Relaxed surfaces of BaSc31S32 (P4/mmm)

Miller indices refer to the conventional cell with roughly a = 7.4 Å, c = 21.0 Å. A slab's termination, or an adsorbate's site, needn't be the most stable one. Unless it was free, the lattice is the bulk crystal's, which may come from another functional.

A (001) slab with BaS24Sc25 beyond the crystal's formula (Ba4S120Sc118), relaxed in r2SCAN:
242
Lattice="7.4283 0 0 0 14.8565 0 0 0 57.7748" pbc="T T F"
Ba 0 0 7.603
S 3.714 3.727 10.447
S 0 7.428 10.433
S 3.714 7.428 10.448
S 3.714 11.13 10.447
S 0 0 10.522
S 3.714 0 10.475
S 0 3.731 10.456
S 0 11.126 10.456
Sc 1.868 1.865 10.746
Sc 5.561 1.865 10.746
Sc 1.868 12.991 10.746
Sc 5.561 12.991 10.746
Sc 1.851 5.572 10.788
Sc 5.577 5.572 10.788
Sc 1.851 9.285 10.788
Sc 5.577 9.285 10.788
Sc 0 0 13.102
Sc 0 3.729 13.145
Sc 3.714 3.736 13.149
Sc 0 7.428 13.124
Sc 3.714 7.428 13.142
Sc 0 11.127 13.145
Sc 3.714 11.12 13.149
Sc 3.714 0 13.152
S 1.859 1.865 13.221
S 5.569 1.865 13.221
S 1.856 5.578 13.246
S 5.572 5.578 13.246
S 1.856 9.279 13.246
S 5.572 9.279 13.246
S 1.859 12.992 13.221
S 5.569 12.992 13.221
S 0 0 15.781
S 3.714 0 15.789
Sc 1.869 1.863 15.789
Sc 5.559 1.863 15.789
S 0 3.71 15.792
S 3.714 3.711 15.789
Sc 1.867 5.557 15.791
Sc 5.562 5.557 15.791
S 0 7.428 15.79
S 3.714 7.428 15.799
Sc 1.867 9.299 15.791
Sc 5.562 9.299 15.791
S 0 11.146 15.792
S 3.714 11.145 15.789
Sc 1.869 12.994 15.789
Sc 5.559 12.994 15.789
Sc 0 0 18.419
Sc 3.714 0 18.402
S 1.859 1.859 18.382
S 5.57 1.859 18.382
Sc 0 3.714 18.415
Sc 3.714 3.716 18.407
S 1.859 5.569 18.385
S 5.569 5.569 18.385
Sc 0 7.428 18.421
Sc 3.714 7.428 18.426
S 1.859 9.287 18.385
S 5.569 9.287 18.385
Sc 0 11.143 18.415
Sc 3.714 11.141 18.407
S 1.859 12.998 18.382
S 5.57 12.998 18.382
S 0 0 20.956
S 3.714 0 21.014
Sc 1.837 1.84 20.975
Sc 5.591 1.84 20.975
S 0 3.715 21.017
S 3.714 3.713 21.011
Sc 1.84 5.588 20.978
Sc 5.588 5.588 20.978
S 0 7.428 20.958
S 3.714 7.428 21.021
Sc 1.84 9.268 20.978
Sc 5.588 9.268 20.978
S 0 11.142 21.017
S 3.714 11.143 21.011
Sc 1.837 13.016 20.975
Sc 5.591 13.016 20.975
Sc 0 0 23.479
Sc 0 7.428 23.48
Sc 3.714 0 23.641
S 1.86 1.86 23.595
S 5.568 1.86 23.595
Sc 0 3.714 23.638
Sc 3.714 3.714 23.631
S 1.86 5.568 23.598
S 5.568 5.568 23.598
Sc 3.714 7.428 23.636
S 1.86 9.289 23.598
S 5.568 9.289 23.598
Sc 0 11.143 23.638
Sc 3.714 11.143 23.631
S 1.86 12.997 23.595
S 5.568 12.997 23.595
S 0 0 26
S 0 7.428 26.001
Sc 1.897 1.897 26.208
Sc 5.531 1.897 26.208
S 3.714 3.714 26.233
Sc 1.897 5.53 26.212
Sc 5.531 5.53 26.212
Sc 1.897 9.326 26.212
Sc 5.531 9.326 26.212
S 3.714 11.143 26.233
Sc 1.897 12.96 26.208
Sc 5.531 12.96 26.208
S 3.714 0 26.255
S 0 3.713 26.254
S 3.714 7.428 26.254
S 0 11.143 26.254
Ba 0 0 28.887
Sc 3.714 0 28.887
S 1.981 1.981 28.887
S 5.448 1.981 28.887
Sc 0 3.714 28.887
Sc 3.714 3.714 28.887
S 1.981 5.448 28.887
S 5.448 5.448 28.887
Ba 0 7.428 28.887
Sc 3.714 7.428 28.887
S 1.981 9.409 28.887
S 5.448 9.409 28.887
Sc 0 11.142 28.887
Sc 3.714 11.142 28.887
S 1.981 12.876 28.887
S 5.448 12.876 28.887
S 3.714 0 31.519
S 0 3.713 31.521
S 3.714 3.714 31.542
S 3.714 7.428 31.521
S 0 11.143 31.521
S 3.714 11.143 31.542
Sc 1.897 1.897 31.566
Sc 5.531 1.897 31.566
Sc 1.897 5.53 31.563
Sc 5.531 5.53 31.563
Sc 1.897 9.326 31.563
Sc 5.531 9.326 31.563
Sc 1.897 12.96 31.566
Sc 5.531 12.96 31.566
S 0 0 31.774
S 0 7.428 31.774
Sc 3.714 0 34.133
Sc 0 3.714 34.137
Sc 3.714 3.714 34.144
Sc 3.714 7.428 34.139
Sc 0 11.143 34.137
Sc 3.714 11.143 34.144
S 1.86 1.86 34.18
S 5.568 1.86 34.18
S 1.86 5.568 34.177
S 5.568 5.568 34.177
S 1.86 9.289 34.177
S 5.568 9.289 34.177
S 1.86 12.997 34.18
S 5.568 12.997 34.18
Sc 0 0 34.296
Sc 0 7.428 34.294
S 0 0 36.819
S 3.714 0 36.761
Sc 1.837 1.84 36.8
Sc 5.591 1.84 36.8
S 0 3.715 36.757
S 3.714 3.713 36.764
Sc 1.84 5.588 36.796
Sc 5.588 5.588 36.796
S 0 7.428 36.817
S 3.714 7.428 36.754
Sc 1.84 9.268 36.796
Sc 5.588 9.268 36.796
S 0 11.142 36.757
S 3.714 11.143 36.764
Sc 1.837 13.016 36.8
Sc 5.591 13.016 36.8
Sc 3.714 7.428 39.349
Sc 0 0 39.356
Sc 3.714 0 39.373
S 1.859 1.859 39.393
S 5.57 1.859 39.393
Sc 0 3.714 39.36
Sc 3.714 3.716 39.368
S 1.859 5.569 39.39
S 5.569 5.569 39.39
Sc 0 7.428 39.353
S 1.859 9.287 39.39
S 5.569 9.287 39.39
Sc 0 11.143 39.36
Sc 3.714 11.141 39.368
S 1.859 12.998 39.393
S 5.57 12.998 39.393
S 0 0 41.994
S 3.714 0 41.986
Sc 1.869 1.863 41.986
Sc 5.559 1.863 41.986
S 0 3.71 41.983
S 3.714 3.711 41.986
Sc 1.867 5.557 41.984
Sc 5.562 5.557 41.984
S 0 7.428 41.985
S 3.714 7.428 41.976
Sc 1.867 9.299 41.984
Sc 5.562 9.299 41.984
S 0 11.146 41.983
S 3.714 11.145 41.986
Sc 1.869 12.994 41.986
Sc 5.559 12.994 41.986
S 1.856 5.578 44.529
S 5.572 5.578 44.529
S 1.856 9.279 44.529
S 5.572 9.279 44.529
Sc 3.714 0 44.623
S 1.859 1.865 44.554
S 5.569 1.865 44.554
Sc 0 3.729 44.63
Sc 3.714 3.736 44.626
Sc 3.714 7.428 44.633
Sc 0 11.127 44.63
Sc 3.714 11.12 44.626
S 1.859 12.992 44.554
S 5.569 12.992 44.554
Sc 0 0 44.673
Sc 0 7.428 44.651
Sc 1.868 1.865 47.029
Sc 5.561 1.865 47.029
Sc 1.851 5.572 46.987
Sc 5.577 5.572 46.987
Sc 1.851 9.285 46.987
Sc 5.577 9.285 46.987
Sc 1.868 12.991 47.029
Sc 5.561 12.991 47.029
S 0 0 47.252
S 3.714 0 47.3
S 0 3.731 47.318
S 3.714 3.727 47.328
S 0 7.428 47.342
S 3.714 7.428 47.326
S 0 11.126 47.318
S 3.714 11.13 47.328
Ba 0 0 50.172
